Relaxed structures from a DFT study of an O vacancy near the interface of amorphous SiO2 on amorphous InGaZnO4

They can include metastable forms and reference structures, such as a clean host or a free molecule. Learned potentials proposed many of the starting structures, and made any amorphous part.

A reaction's end (Ga20HIn20O149Si35Zn20, charge +1), relaxed in HSE06:
245
Lattice="11 0 0 0 11 0 0 0 26.3236" pbc="T T T"
O 4.775 10.311 0.007
Si 9.321 10.082 0.097
O 7.632 9.965 0.197
O 9.771 0.55 0.416
O 6.727 1.895 0.406
O 1.57 7.49 0.52
Zn 8.855 2.151 0.565
O 4.662 3.753 0.559
Zn 0.442 5.808 0.582
Ga 6.28 0.157 0.72
O 2.178 2.498 0.727
O 2.155 10.444 0.818
In 5.403 5.794 0.9
O 9.534 6.05 0.984
O 6.648 7.455 1.112
O 10.013 9.047 1.165
In 8.617 7.609 1.846
Ga 0.939 8.727 1.903
Zn 3.008 3.873 1.969
In 1.908 1.003 2.194
O 9.074 3.216 2.164
O 1.056 4.731 2.189
O 6.033 10.787 2.484
O 4.324 5.411 2.667
Zn 4.603 9.394 2.734
O 2.729 8.469 2.849
Ga 10.702 3.604 2.861
O 10.994 7.489 3.086
O 0.75 10.261 3.119
O 6 2.833 3.205
O 0.469 2.015 3.341
O 3.135 2.544 3.447
Zn 7.86 2.482 3.42
O 3.498 10.945 3.373
O 8.166 8.558 3.631
Ga 5.547 4.508 3.789
Zn 3.67 6.992 3.75
Zn 7.41 10.307 3.84
O 7.013 5.607 3.911
Zn 0.814 5.904 3.879
In 5.026 1.207 4.022
O 8.55 0.85 4.227
Ga 2.229 9.845 4.166
O 5.142 8.224 4.287
O 10.362 4.519 4.502
In 10.628 0.619 4.647
Zn 6.849 7.405 4.814
In 9.949 8.156 4.755
O 2.417 6.135 4.941
Ga 2.528 2.198 5.157
O 6.182 10.911 5.279
O 1.713 0.561 5.426
In 8.415 4.949 5.351
O 4.757 4.577 5.456
O 7.292 3.188 5.623
O 2.611 9.015 5.721
O 10.525 9.836 5.698
O 8.576 6.96 5.81
O 4.217 1.866 5.908
Zn 5.077 9.325 5.987
O 0.175 7.011 6.104
In 7.902 1.252 6.339
O 10.083 1.86 6.31
O 1.857 3.546 6.293
Zn 10.844 3.653 6.327
Ga 3.147 4.979 6.284
Ga 1.88 7.52 6.508
Ga 5.658 3.545 6.739
O 6.239 7.99 7.004
O 9.421 4.801 7.295
In 1.989 10.482 7.268
O 2.977 6.374 7.454
Ga 10.006 6.634 7.507
O 8.181 10.547 7.482
Ga 4.485 0.991 7.627
O 6.109 1.86 7.607
Zn 10.037 9.824 7.564
O 4.239 10.168 7.563
O 6.561 4.926 7.718
O 3.98 3.885 7.886
Ga 7.536 8.884 7.926
O 2.731 1.256 8.243
O 1.563 8.615 8.178
Zn 10.329 1.644 8.327
O 9.22 8.134 8.265
Ga 2.353 3.037 8.397
Zn 5.717 6.652 8.387
O 8.465 2.248 8.47
O 0.288 10.97 8.466
Ga 7.968 4.051 8.591
O 0.529 3.241 8.758
O 0.349 6.161 8.795
Ga 6.786 1.531 9.399
In 2.284 6.98 9.393
O 4.356 7.662 9.493
O 6.872 9.187 9.638
O 5.027 0.727 9.681
Ga 10.786 4.681 9.677
In 4.756 9.64 9.693
Zn 4.809 4.109 9.758
O 6.594 3.333 9.958
O 8.953 4.814 9.98
Zn 0.878 9.616 9.972
O 3.073 3.046 10.231
O 6.345 6.206 10.437
O 3.531 5.572 10.546
O 2.789 10.126 10.671
O 7.675 0.807 10.84
In 3.091 1.12 10.84
In 8.357 9.824 10.915
O 10.358 10.388 10.973
O 1.383 7.978 11.098
Ga 7.956 5.833 11.232
O 0.557 4.963 11.336
Ga 4.803 6.772 11.275
Zn 2.398 4.325 11.509
O 9.871 2.464 11.662
O 9.054 7.201 11.725
In 7.841 2.712 11.79
Ga 10.716 0.864 12.035
O 4.749 8.512 12.044
O 1.344 1.741 12.262
In 0.14 6.881 12.38
O 5.869 2.481 12.46
O 7.584 4.639 12.584
Zn 10.813 3.749 12.72
In 2.703 8.943 12.685
O 3.761 0.848 12.807
O 7.598 9.495 12.82
O 4.533 5.701 13.057
Si 5.146 1.411 13.445
O 2.184 6.893 13.401
O 2.401 4.217 13.472
Zn 8.518 7.889 13.513
Ga 5.771 9.165 13.527
O 9.977 0.06 13.574
O 10.358 5.364 13.713
O 6.011 0.107 13.805
In 5.878 4.192 13.804
O 10.405 8.358 13.757
O 1.38 10.085 13.763
Zn 7.971 0.167 13.861
Si 3.104 5.666 13.908
In 2.468 2.104 14.055
O 8.182 2.099 14.097
Si 10.874 9.828 14.238
H 10.681 2.663 14.278
O 6.651 7.681 14.327
O 4.111 9.203 14.505
O 4.621 2.468 14.569
Si 9.384 2.533 15.075
Si 9.794 5.432 15.226
O 6.369 5.199 15.446
O 8.646 6.584 15.35
O 3.423 5.661 15.488
Si 6.993 6.645 15.547
O 9.146 4.012 15.648
O 10.41 9.969 15.804
O 1.894 1.923 15.939
Si 4.063 9.649 16.077
O 9.758 1.508 16.248
O 0.037 5.732 16.182
O 5.394 10.521 16.33
O 2.757 10.501 16.462
O 7.91 10.775 16.465
Si 9.521 10.967 16.706
O 4.377 3.727 16.995
Si 3.59 5.12 17.014
O 6.627 7.324 16.959
Si 2.402 0.957 17.114
O 4.195 8.396 17.07
Si 6.516 0.176 17.253
O 6.255 1.775 17.323
O 2.097 4.954 17.628
Si 0.584 5.525 17.674
Si 5.272 7.471 17.839
O 3.722 1.436 17.936
Si 4.917 2.52 17.902
O 4.476 6.079 17.971
O 1.241 0.837 18.22
O 9.879 10.743 18.249
O 0.569 7.004 18.323
O 10.606 4.54 18.505
O 6.505 10.581 18.751
Si 10.908 0.681 19.091
O 5.793 8.094 19.246
O 10.098 2.063 19.291
O 5.311 3.078 19.37
O 2.611 8.101 19.613
Si 10.353 3.571 19.774
Si 1.17 7.381 19.758
Si 5.899 9.598 19.879
O 4.369 9.943 20.295
O 0.28 0.029 20.506
O 3.124 3.987 20.458
O 0.193 8.397 20.539
O 1.366 6.02 20.587
O 0.663 3.512 20.699
Si 4.707 3.828 20.656
O 9.118 4.101 20.695
O 5.27 5.337 20.85
Si 3.359 8.823 20.86
Si 1.783 4.564 21.114
O 6.744 9.742 21.235
Si 0.643 9.722 21.368
O 4.088 7.654 21.724
O 2.222 9.593 21.712
O 5.002 2.975 21.991
Si 5.031 6.385 22.058
Si 8.837 3.957 22.282
O 6.497 6.927 22.411
O 7.562 3.018 22.541
O 1.921 4.706 22.707
O 8.919 8.024 22.835
O 10.874 9.791 22.763
Si 6.79 10.345 22.756
O 6.108 0.807 22.852
Si 6.132 2.404 22.985
O 10.176 3.421 23.003
O 8.556 5.399 23.017
O 8.372 10.59 23.05
Si 7.87 6.87 23.213
O 4.373 5.553 23.311
Si 9.454 9.456 23.405
O 6.143 9.348 23.824
Si 2.931 5.058 23.899
O 5.783 2.855 24.506
Si 10.581 3.453 24.573
O 2.38 6.347 24.725
O 0.745 2.369 24.833
O 2.98 3.7 24.796
O 7.592 6.915 24.818
O 9.673 9.407 24.994
O 2.988 0.925 25.112
O 2.839 9.088 25.073
O 10.9 4.942 25.17
O 9.145 3.187 25.316
Si 2.255 2.37 25.43
In 8.708 5.27 25.629
In 6.198 8.45 25.62
Si 2.764 7.58 25.704
Si 3.171 10.481 25.88
Si 5.957 3.206 26.073
O 4.317 7.283 26.178
O 6.878 4.549 26.288

A reaction's end (Ga20HIn20O149Si35Zn20, charge +1), relaxed in HSE06:
245
Lattice="11 0 0 0 11 0 0 0 26.3236" pbc="T T T"
O 6.876 4.558 0.029
O 4.769 10.318 -0.001
Si 9.314 10.082 0.104
O 7.625 9.969 0.207
O 9.768 0.552 0.407
O 6.713 1.898 0.408
O 1.541 7.498 0.547
Zn 8.843 2.15 0.57
O 4.645 3.764 0.576
Zn 0.431 5.802 0.584
Ga 6.27 0.16 0.722
O 2.158 2.502 0.732
O 2.167 10.464 0.831
In 5.387 5.811 0.925
O 9.528 6.054 0.998
O 6.644 7.464 1.111
O 10.011 9.051 1.177
In 8.618 7.611 1.863
Ga 0.895 8.712 1.944
Zn 2.999 3.866 1.967
In 1.901 1.002 2.207
O 9.076 3.173 2.189
O 1.039 4.715 2.194
O 6.01 10.775 2.481
O 4.296 5.401 2.68
Zn 4.562 9.386 2.709
Ga 10.695 3.578 2.886
O 2.68 8.457 2.867
O 10.954 7.488 3.145
O 0.739 10.268 3.131
O 5.999 2.805 3.208
O 0.493 2.012 3.407
O 3.149 2.529 3.449
O 3.482 10.924 3.393
Zn 7.866 2.483 3.48
O 8.171 8.564 3.628
Ga 5.527 4.476 3.781
Zn 3.626 6.977 3.751
Zn 7.393 10.294 3.833
O 7.002 5.558 3.874
Zn 0.789 5.884 3.859
In 5.023 1.181 4.014
O 8.553 0.811 4.24
O 5.111 8.204 4.24
Ga 2.208 9.832 4.196
O 10.337 4.526 4.505
In 10.629 0.557 4.663
Zn 6.81 7.379 4.713
In 9.907 8.097 4.851
O 2.373 6.12 4.954
Ga 2.531 2.169 5.152
O 6.157 10.881 5.282
O 1.744 0.525 5.449
In 8.38 4.968 5.391
O 4.752 4.554 5.458
O 7.309 3.15 5.618
O 2.623 8.96 5.735
O 10.626 9.762 5.731
O 8.443 6.984 5.79
O 4.237 1.86 5.92
Zn 5.06 9.279 5.961
O 0.12 6.932 6.248
In 7.902 1.195 6.345
O 10.084 1.85 6.278
O 1.866 3.507 6.298
Zn 10.85 3.648 6.287
Ga 3.139 4.944 6.275
Ga 1.849 7.473 6.515
Ga 5.659 3.497 6.734
O 6.17 7.932 6.974
O 9.426 4.757 7.292
In 2.052 10.431 7.276
O 8.252 10.406 7.337
O 2.932 6.311 7.463
Ga 4.55 0.958 7.607
O 6.157 1.819 7.641
Zn 10.103 9.738 7.623
O 4.26 10.144 7.568
O 6.589 4.875 7.685
Ga 10.124 6.493 7.764
Ga 7.562 8.77 7.793
O 4.009 3.858 7.907
Zn 10.398 1.611 8.233
O 1.547 8.55 8.206
O 2.833 1.223 8.32
Zn 5.688 6.592 8.349
O 9.22 8.026 8.335
Ga 2.388 3.011 8.419
O 0.375 10.962 8.404
O 8.503 2.153 8.489
Ga 8.001 3.992 8.552
O 0.568 3.16 8.762
O 0.364 5.949 9.052
In 2.279 6.892 9.415
Ga 6.901 1.452 9.497
O 4.337 7.597 9.476
O 6.876 9.129 9.504
In 4.806 9.567 9.672
O 5.177 0.651 9.767
Zn 4.835 4.05 9.795
O 6.652 3.296 9.93
Ga 10.768 4.368 9.947
O 8.938 4.863 9.925
Zn 0.94 9.592 9.967
O 3.089 3.035 10.263
O 6.324 6.185 10.382
O 3.547 5.53 10.608
O 10.163 10.183 10.563
In 3.124 1.065 10.731
O 2.919 10.046 10.673
In 8.427 9.187 10.815
O 7.927 0.855 11.023
Ga 7.943 5.872 11.147
O 1.407 7.951 11.102
O 9.945 2.696 11.216
Ga 4.807 6.752 11.27
Ga 10.211 0.848 11.383
O 0.596 4.814 11.549
O 1.104 1.055 11.569
Zn 2.461 4.28 11.593
O 9.002 7.274 11.623
In 7.894 2.906 11.735
O 4.757 8.473 12.039
H 1.278 0.472 12.345
O 5.809 2.683 12.374
In 0.191 6.849 12.368
O 7.632 4.786 12.584
In 2.718 8.937 12.66
O 7.522 9.406 12.695
O 3.525 1.354 12.861
Zn 10.802 3.617 12.968
O 9.889 0.125 13.119
Zn 7.845 0.312 13.134
O 4.632 5.789 13.108
Si 5.091 1.581 13.324
O 5.856 0.174 13.409
O 2.243 6.955 13.437
O 10.394 8.468 13.513
Ga 5.762 9.193 13.483
O 1.34 10.22 13.526
O 2.54 4.306 13.566
Zn 8.528 7.933 13.6
O 10.283 5.556 13.689
O 8.149 2.169 13.835
In 6.024 4.276 13.854
Si 10.789 9.988 13.91
Si 3.217 5.783 13.955
O 6.654 7.802 14.438
In 2.757 2.495 14.536
O 4.106 9.308 14.484
O 4.874 2.512 14.665
Si 9.473 2.651 14.704
Si 9.755 5.481 15.202
O 8.655 6.683 15.409
O 9.054 4.051 15.464
O 6.369 5.306 15.513
O 3.482 5.765 15.542
O 10.3 10.109 15.458
Si 7.008 6.746 15.632
O 9.824 1.62 15.903
Si 4.13 9.771 16.054
O 1.905 2.044 16.227
O 0.01 5.686 16.177
O 5.448 10.688 16.218
Si 9.548 0.129 16.459
O 2.825 10.614 16.49
O 7.942 10.919 16.494
O 4.365 3.796 17.038
Si 3.606 5.214 17.068
O 6.679 7.376 17.071
O 4.3 8.531 17.06
Si 6.55 0.294 17.226
Si 2.499 0.995 17.3
O 6.324 1.898 17.352
O 2.101 5.011 17.626
Si 0.569 5.54 17.669
Si 5.297 7.567 17.889
O 10.085 10.845 17.944
O 3.858 1.48 18.033
Si 4.997 2.62 17.953
O 4.465 6.191 18.017
O 0.554 7.024 18.312
O 1.427 0.823 18.474
O 10.611 4.558 18.518
O 6.434 10.648 18.709
Si 10.93 0.676 19.034
O 10.128 2.066 19.216
O 5.77 8.176 19.311
O 5.391 3.215 19.4
O 2.588 8.15 19.607
Si 10.351 3.558 19.759
Si 1.174 7.372 19.75
Si 5.859 9.704 19.885
O 4.322 10.027 20.297
O 0.037 10.93 20.448
O 3.113 3.909 20.462
O 1.43 5.99 20.526
O 0.174 8.318 20.588
O 0.643 3.504 20.71
Si 4.702 3.888 20.685
O 9.101 4.058 20.675
O 5.15 5.433 20.864
Si 3.308 8.905 20.854
Si 1.787 4.54 21.105
O 6.708 9.862 21.236
Si 0.552 9.704 21.348
O 2.145 9.691 21.653
O 4.027 7.757 21.762
O 5.024 3.046 22.017
Si 4.96 6.474 22.083
Si 8.828 3.964 22.267
O 6.446 6.976 22.412
O 7.574 3.008 22.56
O 1.919 4.729 22.695
O 8.866 8.047 22.834
O 10.832 9.787 22.768
Si 6.758 10.391 22.784
O 6.069 0.848 22.919
Si 6.132 2.445 23.017
O 10.167 3.458 23.007
O 8.517 5.421 22.95
O 8.341 10.617 23.09
Si 7.829 6.878 23.195
O 4.333 5.628 23.342
Si 9.414 9.466 23.42
O 6.116 9.366 23.829
Si 2.9 5.087 23.912
O 5.786 2.925 24.527
Si 10.56 3.471 24.578
O 0.726 2.387 24.838
O 2.956 3.721 24.802
O 2.333 6.36 24.753
O 7.559 6.896 24.805
O 9.65 9.39 25.005
O 2.974 0.941 25.111
O 2.813 9.098 25.088
O 10.876 4.961 25.173
O 9.126 3.202 25.324
Si 2.237 2.384 25.434
In 8.686 5.284 25.647
In 6.185 8.457 25.622
Si 2.733 7.594 25.729
Si 3.161 10.497 25.882
Si 5.95 3.225 26.104
O 4.287 7.295 26.204
